Relaxed point defects in MgBeSe2 (Pna21)

Each is one defect in a periodic cell, named by the atoms that it adds and removes. Nearby atoms may have rearranged, and its site needn't be the most stable one. Unless it was free, the lattice is the bulk crystal's, which may come from another functional.

Mg in place of one Se atom (Be16Mg17Se31, charge -3, atomic moments summing to 0.4 μB), relaxed in r2SCAN+rVV10:
64
Lattice="-6.7073 -7.9228 6.3808 6.7073 -7.9228 6.3808 -6.7073 7.9228 6.3808" pbc="T T T"
Se 0.67 -2.757 2.604
Be -0.564 -0.945 3.266
Se -3.75 -3.239 5.289
Se -0.575 -0.814 5.518
Se 2.593 -6.824 5.715
Se -4.049 -6.762 5.827
Se -0.675 -5.059 5.802
Se -4.056 1.071 5.812
Be 3.816 -5.03 6.346
Mg -6.171 -3.223 6.253
Be -6.227 -6.937 6.438
Be -2.855 -4.928 6.409
Mg 0.575 -2.898 6.389
Be -6.227 0.902 6.404
Be -2.807 2.89 6.411
Mg -6.089 4.822 6.435
Be 0.471 -6.879 6.479
Mg -3.096 -1.193 6.66
Se 3.774 -4.847 8.59
Se 0.425 -7.058 8.702
Se -6.398 -7.045 8.668
Se -2.972 -4.718 8.653
Mg -5.674 -2.139 8.662
Se -6.468 0.819 8.674
Se -3.105 3.033 8.657
Se 0.674 -10.697 8.778
Se 4.03 -9.087 8.911
Se -2.708 -9.093 8.985
Se 0.765 -2.84 8.954
Mg -7.107 -4.494 9.125
Se -2.257 -1.114 9.077
Be 2.78 -10.912 9.464
Be -0.473 -8.954 9.539
Mg -4.009 -6.89 9.529
Mg -4.048 0.652 9.528
Be -3.874 -10.924 9.613
Mg 2.808 -6.963 9.634
Mg -0.631 -4.918 9.573
Be -0.184 -0.935 9.646
Mg -7.301 3.029 9.625
Be -3.585 -2.773 9.756
Be -7.484 -0.93 9.819
Mg -6.046 -2.902 11.378
Se -0.399 -8.806 11.769
Se -10.45 -3.218 11.834
Se -0.81 -13.228 11.899
Se -3.76 -11.07 11.857
Se -0.239 -0.893 11.894
Se -3.548 -3.145 11.958
Se -7.252 -0.701 12.008
Se -4.052 -6.808 12.093
Se -0.671 -5.201 12.131
Se -7.408 -5.114 12.078
Be -6.259 -6.896 12.729
Mg -2.67 -0.93 12.744
Mg -2.711 -8.91 12.788
Be -2.817 -5.034 12.8
Mg -9.57 -1.037 12.835
Se -6.214 -7.019 14.991
Se -2.922 -4.823 15.011
Se -2.821 -9.064 15.362
Mg -7.351 -4.867 15.714
Be -3.823 -10.975 15.955
Mg -3.948 -6.898 16.032

Be in place of one Se atom (Be17Mg16Se31, charge +2), relaxed in r2SCAN+rVV10:
64
Lattice="-6.7073 -7.9228 6.3808 6.7073 -7.9228 6.3808 -6.7073 7.9228 6.3808" pbc="T T T"
Be -0.192 -0.567 1.569
Se 0.709 -2.667 2.552
Se -2.475 -1.013 2.576
Be -0.48 -1.059 3.609
Se -3.719 -3.095 5.418
Se 2.665 -6.708 5.726
Se -0.693 -5.094 5.73
Se -0.354 -0.85 5.694
Se -4.05 1.204 5.749
Se -3.99 -6.733 5.761
Be -6.1 -6.763 6.238
Mg -6.034 4.846 6.304
Be 0.501 -6.9 6.372
Be -2.837 -4.903 6.405
Be 3.864 -4.933 6.39
Mg 0.685 -3.081 6.447
Mg -6.074 -2.908 6.382
Mg -2.817 -0.926 6.396
Be -6.209 1.015 6.392
Be -2.816 2.98 6.368
Se 0.408 -7.054 8.611
Se -3.092 -4.858 8.632
Se 3.788 -4.768 8.62
Se -6.303 0.847 8.632
Se -2.944 3.185 8.613
Se 0.729 -10.647 8.887
Se -2.675 -9.012 8.933
Se -6.018 -2.813 8.938
Se 0.694 -2.849 9.012
Se -2.671 -1.159 8.96
Be -0.509 -1.047 9.072
Mg -4.319 -7.057 9.404
Mg -7.246 -5.027 9.466
Mg -3.939 1.023 9.548
Mg -7.328 3.003 9.548
Be 2.848 -10.927 9.582
Be -3.771 -10.827 9.58
Be -0.486 -8.849 9.573
Mg 2.74 -6.866 9.584
Mg -0.72 -4.98 9.568
Be -3.872 -2.999 9.579
Be -7.208 -0.984 9.576
Se -3.703 -11.032 11.812
Se -0.376 -8.713 11.805
Se -10.383 -3.103 11.816
Se -3.718 -3.112 11.819
Se -7.064 -0.806 11.806
Se -4.08 -6.734 12.022
Se -7.382 -5.153 12.05
Se -0.708 -5.118 12.131
Se -0.653 -12.979 12.166
Se -0.343 -0.752 12.167
Mg -2.75 -8.828 12.703
Be -2.875 -4.954 12.733
Mg -6.111 -3.002 12.692
Mg -2.852 -0.925 12.734
Be -6.15 -6.849 12.82
Mg -9.397 -0.956 12.762
Se -2.975 -4.773 14.987
Se -6.301 -7.042 15.065
Se -2.647 -9.061 15.273
Mg -3.911 -6.957 15.948
Be -3.781 -10.854 15.966
Mg -7.291 -4.838 15.956

Be in place of one Se atom (Be17Mg16Se31, charge +4), relaxed in r2SCAN+rVV10:
64
Lattice="-6.7073 -7.9228 6.3808 6.7073 -7.9228 6.3808 -6.7073 7.9228 6.3808" pbc="T T T"
Se 0.714 -2.752 2.511
Se -2.582 -0.954 2.557
Be -0.356 -0.979 3.216
Mg -1.714 1.506 3.821
Se -3.633 -3.021 5.404
Se -0.388 -0.724 5.465
Se -4.035 1.187 5.477
Se -0.697 -5.052 5.637
Se -3.969 -6.68 5.815
Se 2.619 -6.739 5.844
Be 0.401 -6.86 6.294
Be -6.126 -6.755 6.32
Be -2.797 -4.849 6.337
Mg 0.595 -2.973 6.35
Be -6.228 1.062 6.266
Mg -6.076 5.021 6.335
Be 3.843 -4.92 6.412
Mg -2.779 -0.869 6.413
Be -3.283 3.004 6.426
Se 0.015 -7.038 8.496
Se -6.261 0.821 8.514
Se 3.802 -4.771 8.636
Se -3.059 -4.641 8.588
Se -3.021 3.049 8.577
Se -2.625 -9.278 8.839
Se -6.196 -6.94 8.791
Se 0.761 -10.665 8.939
Se 0.711 -2.732 8.902
Se -2.566 -1.021 8.953
Mg 2.398 -6.868 9.051
Mg -3.593 -7.039 9.295
Be -0.544 -8.92 9.532
Mg -0.633 -4.796 9.525
Mg -7.267 3.04 9.458
Be -3.884 -10.966 9.558
Be 2.97 -10.781 9.557
Be -0.379 -0.901 9.599
Be -7.526 -0.537 9.587
Be -3.269 -2.873 9.737
Mg -3.998 0.965 9.684
Be -5.685 -5.948 10.696
Se -7.093 -0.791 11.683
Se -3.768 -11.071 11.788
Se -0.455 -8.647 11.753
Se -10.42 -3.097 11.774
Se -3.649 -3.009 11.842
Se -0.273 -0.699 11.849
Se -3.989 -6.653 11.933
Mg 0.602 -10.885 11.979
Se -7.152 -5.073 11.995
Se -0.718 -13.003 12.077
Se -0.657 -5.036 12.076
Mg -2.791 -8.926 12.666
Mg -6.031 -2.854 12.72
Mg -9.431 -0.961 12.699
Mg -2.621 -0.841 12.745
Be -2.772 -4.841 12.757
Be -6.128 -6.919 12.88
Se -6.221 -7.018 15.038
Se -2.936 -4.706 14.966
Se -2.733 -9.032 15.229
Be -3.862 -10.912 15.938
Mg -7.345 -4.911 15.857
Mg -3.898 -6.84 15.999

Be in place of one Se atom (Be17Mg16Se31, charge -2), loosely relaxed in r2SCAN+rVV10:
64
Lattice="-6.7073 -7.9228 6.3808 6.7073 -7.9228 6.3808 -6.7073 7.9228 6.3808" pbc="T T T"
Se 0.662 -2.836 2.557
Se -2.647 -1.171 2.561
Be -0.5 -0.936 3.192
Se -3.781 -3.16 5.405
Se -0.368 -0.791 5.434
Se 2.626 -6.796 5.722
Se -0.682 -5.07 5.721
Se -4.081 -6.74 5.774
Se -3.984 1.109 5.762
Be -2.776 2.974 6.342
Be -6.243 -6.865 6.42
Be 0.458 -6.856 6.45
Be 3.842 -4.976 6.356
Be -2.858 -4.938 6.39
Mg 0.592 -2.956 6.383
Mg -2.737 -1.047 6.373
Be -6.143 0.786 6.393
Mg -6.153 4.888 6.378
Mg -6.062 -3.051 6.69
Se -2.965 -4.794 8.634
Se 3.706 -4.787 8.597
Se -6.261 0.339 8.646
Se -2.998 3.101 8.609
Se 0.758 -10.705 8.693
Se 0.413 -7.067 8.686
Se -6.404 -6.95 8.656
Se -2.551 -1.192 8.921
Se -2.687 -9.088 8.987
Se 0.624 -2.837 8.96
Be -5.868 -2.289 9.077
Mg -7.267 -4.28 9.297
Be 2.817 -10.918 9.542
Be -0.42 -8.997 9.516
Mg -4.021 -6.928 9.539
Mg -3.91 0.855 9.539
Mg -7.2 2.762 9.523
Be -3.876 -10.908 9.568
Mg 2.804 -6.956 9.581
Be -3.909 -2.915 9.607
Be -0.457 -0.951 9.575
Mg -0.66 -4.968 9.655
Be -7.545 -1.295 9.837
Mg -5.962 -2.795 11.653
Se -3.767 -11.068 11.817
Se -0.333 -8.886 11.762
Se -10.497 -3.167 11.808
Se -0.337 -0.804 11.835
Se -3.453 -3.182 11.881
Se -0.726 -13.033 12.044
Se -7.357 -5.042 11.962
Se -7.309 -0.666 11.993
Se -4.012 -6.791 12.119
Se -0.608 -5.275 12.233
Mg -2.685 -8.928 12.743
Be -6.206 -6.83 12.706
Be -2.786 -5.04 12.843
Mg -9.618 -0.996 12.842
Mg -2.713 -0.952 12.777
Se -6.367 -7.013 14.967
Se -2.885 -4.86 15.067
Se -2.869 -9.064 15.323
Be -3.945 -10.92 15.93
Mg -7.285 -4.787 15.867
Mg -4.055 -6.921 15.981

Be in place of one Se atom (Be17Mg16Se31, charge -4), loosely relaxed in r2SCAN+rVV10:
64
Lattice="-6.7073 -7.9228 6.3808 6.7073 -7.9228 6.3808 -6.7073 7.9228 6.3808" pbc="T T T"
Se 0.719 -2.72 2.529
Se -2.652 -1.161 2.576
Be -0.495 -0.94 3.199
Se -3.797 -3.155 5.415
Se -0.388 -0.813 5.454
Se 2.626 -6.86 5.59
Se -4.052 -6.751 5.753
Se -0.655 -5.033 5.772
Se -4.023 1.13 5.779
Be 3.868 -5.041 6.294
Be -6.225 -6.851 6.385
Be 0.527 -6.892 6.423
Be -2.847 -4.933 6.38
Mg 0.636 -2.933 6.406
Mg -2.785 -1.031 6.422
Be -6.197 0.964 6.386
Mg -6.089 4.918 6.352
Be -2.802 2.951 6.487
Mg -6.04 -2.917 6.845
Se -6.365 -7.033 8.634
Se -2.894 -4.879 8.616
Se 3.776 -4.838 8.565
Se -6.508 0.941 8.57
Se 0.703 -10.692 8.738
Se 0.464 -7.071 8.665
Se -3.056 3.064 8.677
Se -2.418 -1.283 8.898
Se -2.659 -9.057 8.983
Se 0.757 -2.802 8.963
Be -5.886 -2.601 9.159
Mg -7.126 -4.581 9.374
Be -3.802 -10.924 9.545
Be -3.95 -3.088 9.547
Be -7.278 -1.157 9.501
Be 2.756 -10.893 9.555
Be -0.418 -8.96 9.55
Mg -4.005 -6.931 9.576
Mg 2.824 -6.937 9.611
Mg -0.574 -4.924 9.551
Be -0.387 -0.939 9.592
Mg -7.246 3.08 9.597
Mg -4.719 -0.49 9.655
Mg -6.061 -2.917 11.533
Se -3.736 -11.073 11.814
Se -0.326 -8.796 11.789
Se -10.423 -3.161 11.818
Se -0.335 -0.797 11.846
Se -3.516 -3.158 11.893
Se -7.251 -0.643 11.898
Se -0.679 -12.992 12.057
Se -4.013 -6.772 12.147
Se -7.422 -5.153 12.103
Se -0.644 -5.143 12.098
Mg -2.668 -8.916 12.744
Be -6.22 -6.872 12.78
Be -2.788 -4.968 12.839
Mg -9.516 -0.98 12.823
Mg -2.727 -0.946 12.782
Se -6.284 -7.014 15.027
Se -2.926 -4.779 15.069
Se -2.766 -9.085 15.296
Mg -7.366 -4.809 15.847
Be -3.807 -10.942 15.929
Mg -3.938 -6.935 15.957

Be in place of one Se atom (Be17Mg16Se31, charge +3, atomic moments summing to 0.3 μB), relaxed in r2SCAN+rVV10:
64
Lattice="-6.7073 -7.9228 6.3808 6.7073 -7.9228 6.3808 -6.7073 7.9228 6.3808" pbc="T T T"
Be -0.45 -1 1.482
Se 0.672 -2.701 2.519
Se -2.516 -1.082 2.513
Be -0.564 -1.168 3.616
Se -3.697 -3.078 5.415
Se 2.644 -6.679 5.718
Se -0.695 -5.093 5.739
Se -0.376 -0.839 5.673
Se -4.038 1.198 5.737
Se -4.004 -6.732 5.764
Be -6.13 -6.779 5.964
Mg -6 4.782 6.217
Mg -6.059 -2.926 6.338
Be 0.496 -6.894 6.381
Be -2.834 -4.887 6.379
Be 3.844 -4.918 6.362
Mg 0.663 -3.058 6.45
Mg -2.818 -0.921 6.444
Be -6.202 1.009 6.374
Be -2.825 2.972 6.389
Se 0.417 -7.065 8.614
Se -3.038 -4.786 8.616
Se 3.747 -4.765 8.597
Se -6.308 0.868 8.608
Se -2.967 3.194 8.619
Se 0.733 -10.662 8.924
Se -2.632 -9.043 8.905
Se -5.971 -2.73 8.897
Se -9.338 -1.14 8.921
Se 0.704 -2.814 9.014
Se -2.672 -1.13 9.009
Be -0.514 -1.028 9.216
Mg -0.655 -4.954 9.544
Mg -3.966 1.046 9.547
Be 2.853 -10.934 9.579
Be -3.757 -10.82 9.58
Be -0.457 -8.865 9.583
Mg -3.859 -6.959 9.611
Mg 2.753 -6.883 9.574
Be -3.857 -2.967 9.607
Be -7.183 -0.941 9.572
Mg -7.335 2.978 9.564
Mg -7.417 -4.625 9.663
Se -3.728 -11.015 11.797
Se -0.374 -8.719 11.806
Se -3.748 -3.15 11.828
Se -10.343 -3.109 11.805
Se -7.043 -0.8 11.802
Se -4.057 -6.756 12.124
Se -7.373 -5.137 12.131
Se -0.721 -5.142 12.102
Se -0.366 -0.804 12.095
Se -0.677 -12.985 12.151
Mg -2.907 -0.921 12.606
Mg -2.721 -8.867 12.75
Mg -9.387 -0.943 12.733
Be -6.16 -6.874 12.833
Be -2.857 -4.953 12.771
Mg -6.108 -2.973 12.759
Se -2.968 -4.776 15.002
Se -6.307 -7.048 15.084
Mg -3.904 -6.957 15.938
Mg -7.312 -4.839 15.938
Be -3.798 -10.846 15.958

Be in place of one Se atom (Be17Mg16Se31, charge +1, atomic moments summing to 0.5 μB), relaxed in r2SCAN+rVV10:
64
Lattice="-6.7073 -7.9228 6.3808 6.7073 -7.9228 6.3808 -6.7073 7.9228 6.3808" pbc="T T T"
Se 0.714 -2.873 2.628
Se -2.661 -1.127 2.639
Be -0.528 -1.168 3.384
Se -3.744 -3.116 5.445
Se -0.365 -0.854 5.541
Se -3.955 -6.713 5.725
Se 2.675 -6.737 5.729
Se -0.683 -5.104 5.752
Se -4.055 1.196 5.759
Be -6.042 -6.584 6.33
Mg -2.781 -0.939 6.348
Be -2.815 2.976 6.348
Be 0.507 -6.911 6.377
Be -2.819 -4.906 6.405
Be 3.857 -4.943 6.402
Mg 0.657 -3.038 6.392
Mg -6.09 -2.879 6.385
Be -6.217 1.031 6.393
Mg -6.054 4.911 6.443
Be -6.667 -7.817 8.073
Se 0.377 -7.07 8.613
Se -3.039 -4.833 8.639
Se 3.812 -4.825 8.635
Se -6.307 0.803 8.631
Se -2.927 3.149 8.602
Se 0.677 -10.67 8.873
Se -2.738 -9.038 8.935
Se -6.012 -2.842 8.941
Se -2.658 -1.159 8.939
Se 0.705 -2.851 8.984
Be -0.5 -1.051 9.085
Mg -7.153 -5.156 9.349
Mg -4.271 -6.99 9.408
Mg -3.94 1.008 9.549
Be -3.82 -10.9 9.597
Be 2.813 -10.897 9.592
Be -0.533 -8.871 9.556
Mg 2.716 -6.925 9.595
Mg -0.683 -4.969 9.59
Be -3.859 -2.989 9.578
Be -7.205 -1.021 9.579
Mg -7.348 2.939 9.571
Se -3.7 -11.043 11.837
Se -0.393 -8.692 11.793
Se -10.426 -3.114 11.816
Se -3.702 -3.087 11.82
Se -7.08 -0.819 11.813
Se -4.074 -6.726 12.018
Se -7.384 -5.158 11.988
Se -0.676 -12.91 12.102
Se -0.697 -5.08 12.151
Se -0.3 -0.64 12.385
Mg -2.76 -8.833 12.699
Be -6.182 -6.885 12.748
Be -2.874 -4.939 12.744
Mg -6.109 -3.022 12.675
Mg -9.425 -0.966 12.76
Mg -2.812 -0.932 12.841
Se -6.294 -7.067 15.01
Se -2.999 -4.783 14.997
Se -2.645 -9.093 15.271
Mg -3.916 -6.974 15.925
Mg -7.286 -4.873 15.917
Be -3.775 -10.893 15.964

Be in place of one Se atom (Be17Mg16Se31, charge -1, atomic moments summing to 0.4 μB), loosely relaxed in r2SCAN+rVV10:
64
Lattice="-6.7073 -7.9228 6.3808 6.7073 -7.9228 6.3808 -6.7073 7.9228 6.3808" pbc="T T T"
Se 0.673 -2.813 2.544
Be -0.498 -0.92 3.171
Se -3.686 -3.162 5.377
Se -0.376 -0.807 5.418
Se 2.663 -6.787 5.729
Se -0.663 -5.147 5.675
Se -4.032 1.12 5.737
Se -4.074 -6.754 5.751
Be -2.819 -4.98 6.35
Mg 0.578 -2.995 6.342
Be -6.239 -6.876 6.441
Be 0.494 -6.915 6.419
Be 3.865 -4.958 6.386
Mg -2.738 -1.005 6.361
Be -6.185 0.831 6.379
Be -2.837 2.953 6.364
Mg -6.131 4.904 6.368
Mg -5.941 -3.041 6.604
Se -2.937 -4.801 8.584
Se 3.765 -4.759 8.623
Se -6.271 0.382 8.639
Se -3.014 3.102 8.622
Se 0.428 -7.093 8.663
Se -6.404 -6.92 8.671
Se 0.736 -10.738 8.847
Se 4.064 -9.091 8.88
Se 0.639 -2.842 8.919
Se -2.533 -1.166 8.902
Se -2.678 -9.085 8.968
Be -5.864 -2.155 8.962
Be -3.893 -2.908 9.372
Be 2.897 -10.911 9.535
Mg -4.019 -6.928 9.519
Mg 2.827 -6.944 9.549
Mg -7.249 -4.199 9.468
Mg -7.212 2.81 9.477
Be -3.876 -10.899 9.578
Be -0.466 -8.954 9.554
Mg -0.624 -4.97 9.609
Be -0.432 -0.97 9.574
Mg -3.917 0.867 9.55
Be -7.558 -1.284 9.797
Se -3.702 -3.177 11.736
Se -3.758 -11.069 11.821
Se -0.349 -8.878 11.792
Se -10.482 -3.162 11.809
Se -0.353 -0.812 11.831
Se -7.403 -5.084 12.017
Se -7.215 -0.791 11.953
Se -0.683 -12.999 12.109
Se -4.031 -6.791 12.095
Se -0.656 -5.215 12.185
Mg -6.083 -2.972 12.637
Mg -2.714 -8.92 12.745
Be -6.209 -6.878 12.714
Be -2.849 -4.989 12.748
Mg -2.749 -1.012 12.692
Mg -9.568 -0.986 12.807
Se -6.355 -7.03 14.972
Se -2.897 -4.83 14.994
Se -2.872 -9.055 15.324
Be -3.944 -10.921 15.93
Mg -7.333 -4.87 15.933
Mg -4.036 -6.894 15.959

Be in place of one Se atom (Be17Mg16Se31, charge -3, atomic moments summing to 0.4 μB), relaxed in r2SCAN+rVV10:
64
Lattice="-6.7073 -7.9228 6.3808 6.7073 -7.9228 6.3808 -6.7073 7.9228 6.3808" pbc="T T T"
Se 0.719 -2.733 2.521
Se -2.646 -1.168 2.574
Be -0.484 -0.937 3.188
Se -3.785 -3.156 5.413
Se -0.366 -0.796 5.437
Se 2.612 -6.87 5.634
Se -4.064 -6.743 5.738
Se -0.648 -5.04 5.758
Se -4.026 1.137 5.768
Be 3.858 -5.028 6.294
Mg -6.098 4.9 6.347
Be -6.233 -6.863 6.382
Be -2.834 -4.941 6.366
Mg 0.636 -2.93 6.391
Mg -2.759 -1.008 6.36
Be -6.192 0.913 6.39
Be 0.509 -6.874 6.458
Be -2.809 2.964 6.467
Mg -6.015 -3.06 6.813
Se -6.364 -7.012 8.631
Se -2.911 -4.839 8.599
Se 3.734 -4.837 8.558
Se -6.495 0.842 8.594
Se 0.719 -10.701 8.707
Se 0.438 -7.074 8.693
Se -3.049 3.054 8.661
Se -2.415 -1.207 8.856
Se -2.656 -9.06 9.005
Se 0.73 -2.798 8.953
Be -5.86 -2.567 9.191
Mg -7.216 -4.568 9.357
Be -3.805 -10.933 9.536
Be 2.773 -10.903 9.544
Be -3.805 -2.931 9.458
Be -0.412 -8.987 9.56
Mg 2.809 -6.952 9.601
Mg -3.995 -6.922 9.564
Mg -0.592 -4.92 9.562
Be -0.375 -0.928 9.581
Mg -7.215 3.036 9.573
Be -7.312 -1.144 9.707
Mg -4.645 -0.395 9.778
Mg -6.109 -2.86 11.698
Se -3.736 -11.079 11.805
Se -0.295 -8.868 11.819
Se -10.436 -3.163 11.807
Se -3.563 -3.157 11.819
Se -0.344 -0.811 11.837
Se -0.695 -13.011 12.047
Se -7.407 -5.124 12.047
Se -7.309 -0.622 11.956
Se -3.999 -6.778 12.135
Se -0.648 -5.174 12.111
Mg -2.659 -8.931 12.746
Be -6.195 -6.859 12.755
Be -2.795 -4.971 12.81
Mg -2.727 -0.973 12.789
Mg -9.591 -0.981 12.853
Se -6.272 -7.005 15.005
Se -2.902 -4.78 15.042
Se -2.746 -9.104 15.313
Mg -7.361 -4.812 15.835
Be -3.841 -10.934 15.925
Mg -3.925 -6.936 15.94

One interstitial Be atom (Be41Mg40Se80, charge +2), relaxed in r2SCAN+rVV10:
161
Lattice="0 15.8456 0 6.7073 7.9228 -12.7616 -13.4145 7.9228 -6.3808" pbc="T T T"
Be -3.849 20.828 -17.752
Se -6.324 16.658 -16.909
Se -6.323 24.62 -16.909
Se -2.963 26.903 -16.901
Se -2.941 18.978 -16.799
Se -5.919 20.939 -16.661
Se -2.653 14.68 -16.598
Se -2.718 22.524 -16.65
Se -6.008 28.892 -16.598
Mg -7.318 18.79 -15.977
Be -7.217 22.85 -15.955
Mg -3.98 24.767 -15.973
Mg -7.324 26.789 -15.963
Mg -0.598 26.779 -15.963
Be -3.853 12.879 -15.942
Be -7.215 14.833 -15.945
Be -0.494 14.848 -15.933
Mg -4.005 16.726 -15.922
Mg -0.488 18.849 -15.903
Be -0.414 22.734 -15.949
Be -3.857 20.773 -15.604
Se -3.73 12.714 -13.707
Se 2.97 12.711 -13.707
Se -7.08 15.022 -13.705
Se -0.382 15.022 -13.699
Se 2.961 20.646 -13.7
Se -7.079 22.929 -13.728
Se -0.413 22.925 -13.727
Se -3.753 20.654 -13.505
Se -0.696 10.718 -13.414
Se -4.039 17.014 -13.391
Se 2.646 17.032 -13.421
Se -7.391 18.651 -13.428
Se -0.698 18.654 -13.374
Se -4.045 24.931 -13.426
Se 2.64 24.916 -13.42
Se -7.397 26.564 -13.407
Be -2.849 10.893 -12.761
Be 3.815 10.872 -12.769
Mg -6.097 12.846 -12.789
Mg 0.598 12.847 -12.78
Mg -9.453 14.908 -12.802
Mg -2.743 14.875 -12.767
Mg 3.908 14.903 -12.797
Be -6.203 16.846 -12.756
Be -9.559 18.822 -12.773
Be 3.842 18.824 -12.752
Mg -9.458 22.812 -12.783
Mg 3.96 22.807 -12.777
Be -6.204 24.764 -12.764
Be 0.489 24.762 -12.768
Be -9.555 26.731 -12.773
Be 0.503 16.84 -12.743
Be -2.832 18.771 -12.677
Mg -6.177 20.774 -12.701
Mg 0.605 20.78 -12.748
Mg -2.733 22.869 -12.697
Se 0.38 8.742 -10.524
Se -9.667 11.064 -10.497
Se -2.964 11.05 -10.522
Se 3.752 11.053 -10.525
Se -6.322 16.679 -10.518
Se 0.405 16.668 -10.507
Se -9.652 19.004 -10.53
Se -2.956 18.96 -10.46
Se 3.731 18.982 -10.509
Se -6.315 24.592 -10.521
Se 4.049 6.757 -10.215
Se -5.997 13.041 -10.229
Se 0.711 13.047 -10.223
Se -9.364 14.723 -10.207
Se -2.645 14.681 -10.216
Se 4.08 14.665 -10.241
Se -6.011 20.969 -10.175
Se 0.695 20.969 -10.198
Se -9.355 22.619 -10.223
Se -2.656 22.608 -10.173
Be -10.591 12.943 -9.892
Mg -3.952 8.896 -9.572
Mg 2.746 8.884 -9.595
Mg -7.279 10.92 -9.598
Mg -0.593 10.922 -9.599
Be -3.828 12.879 -9.575
Be 2.862 12.872 -9.568
Be -7.162 14.84 -9.59
Be -0.483 14.847 -9.566
Mg -3.953 16.788 -9.57
Mg 2.771 16.801 -9.588
Mg -10.683 16.868 -9.623
Mg -7.303 18.841 -9.572
Mg -0.577 18.831 -9.563
Be -10.553 20.818 -9.578
Be 2.853 20.808 -9.559
Be -7.203 22.779 -9.555
Mg -10.662 24.724 -9.589
Be -3.844 20.799 -9.538
Be -0.49 22.774 -9.548
Se 2.976 4.796 -7.305
Se -0.377 7.105 -7.312
Se -3.713 12.716 -7.333
Se 2.98 12.722 -7.331
Se -7.036 15.008 -7.342
Se -0.368 15.017 -7.327
Se -3.734 20.636 -7.305
Se -10.44 20.656 -7.332
Se -7.091 22.952 -7.316
Se -10.48 12.749 -7.154
Se -10.784 17.068 -7.056
Se -10.754 9.098 -7.015
Se -4.055 9.099 -7.018
Se 2.661 9.1 -7.034
Se -7.405 10.733 -7.02
Se -0.691 10.725 -7.039
Se -4.041 17.005 -7.014
Se 2.669 17.014 -7.029
Se -7.399 18.643 -7.019
Se -0.691 18.64 -7.006
Mg -13.007 12.844 -6.547
Mg -9.391 15.048 -6.536
Mg 0.59 4.927 -6.416
Mg -2.753 6.97 -6.408
Be -12.924 8.901 -6.384
Be -6.202 8.913 -6.365
Be 0.499 8.934 -6.385
Be -9.52 10.818 -6.389
Be -2.842 10.893 -6.378
Mg -6.062 12.838 -6.413
Mg 0.607 12.845 -6.406
Mg -2.731 14.882 -6.399
Be 0.509 16.836 -6.381
Be -12.94 16.883 -6.387
Be -6.189 16.853 -6.378
Be -9.553 18.847 -6.381
Be -2.856 18.811 -6.37
Mg -12.804 20.772 -6.396
Mg -6.103 20.778 -6.396
Mg -9.449 22.803 -6.393
Se -6.333 8.757 -4.126
Se 0.374 8.767 -4.141
Se -2.966 11.057 -4.134
Se -6.363 16.658 -4.137
Se 0.401 16.658 -4.137
Se -2.996 18.968 -4.131
Se -5.982 13.039 -3.858
Se -6.014 5.13 -3.837
Se 0.659 5.123 -3.822
Se -2.668 6.756 -3.847
Se 0.706 13.047 -3.846
Se -2.65 14.684 -3.84
Mg -0.63 2.951 -3.248
Be -3.858 4.956 -3.186
Be -0.526 6.967 -3.204
Mg -3.95 8.887 -3.217
Mg -0.602 10.939 -3.212
Be -3.814 12.883 -3.178
Be -0.49 14.839 -3.193
Mg -3.972 16.792 -3.217
Se -0.421 7.147 -0.957
Se -0.376 15.009 -0.948
Se -0.731 2.748 -0.681
Se -0.707 10.745 -0.652
